Relaxed structures from a DFT study of rutile TiO2; (100) film strained 25% of the way to the lattice of SnO2

They can include metastable forms, forms that only their symmetry keeps from distorting, and reference structures, such as a clean host or a free molecule. Many lattices were held, and may come from another functional. Learned potentials proposed many of the starting structures, and made any amorphous part.

A crystal, started in the rutile structure (TiO2), relaxed in PBEsol while clamped as a (100) film:
{"group": "Pnn2", "cell": {"a": 4.52, "b": 4.637, "c": 3.007}, "sites": [["O", "4c", 0.2007, 0.3086, 0.4869], ["Ti", "2b", 0, 0.5, 0.0269]]}

A crystal, started in the rutile structure (TiO2), loosely relaxed in PBEsol while clamped as a (100) film:
{"group": "C2", "cell": {"a": 9.023, "b": 12.029, "c": 6.469, "beta": 134.21}, "sites": [["O", "4c", 0.0544, 0.003, 0.8097], ["O", "4c", 0.055, 0.7532, 0.8099], ["O", "4c", 0.0552, 0.2525, 0.8101], ["O", "4c", 0.0555, 0.503, 0.8105], ["O", "4c", 0.2446, 0.628, 0.689], ["O", "4c", 0.2447, 0.3778, 0.6899], ["O", "4c", 0.2451, 0.128, 0.6902], ["O", "4c", 0.2454, 0.878, 0.6904], ["Ti", "4c", 0.2361, 0.8802, 0.9907], ["Ti", "4c", 0.2372, 0.2538, 0.4943], ["Ti", "4c", 0.244, 0.5035, 0.4806], ["Ti", "4c", 0.2445, 0.63, 0.981]]}

A crystal, started in the rutile structure (TiO2), relaxed in r2SCAN+rVV10 while clamped as a (100) film:
{"group": "Pnn2", "cell": {"a": 4.508, "b": 4.625, "c": 3.013}, "sites": [["O", "4c", 0.2005, 0.3094, 0.4925], ["Ti", "2b", 0, 0.5, 0.0156]]}

A crystal, started in the rutile structure (TiO2), relaxed in LDA while clamped as a (100) film:
{"group": "Pnn2", "cell": {"a": 4.463, "b": 4.595, "c": 2.987}, "sites": [["O", "4c", 0.2015, 0.3102, 0.4946], ["Ti", "2b", 0, 0.5, 0.0114]]}
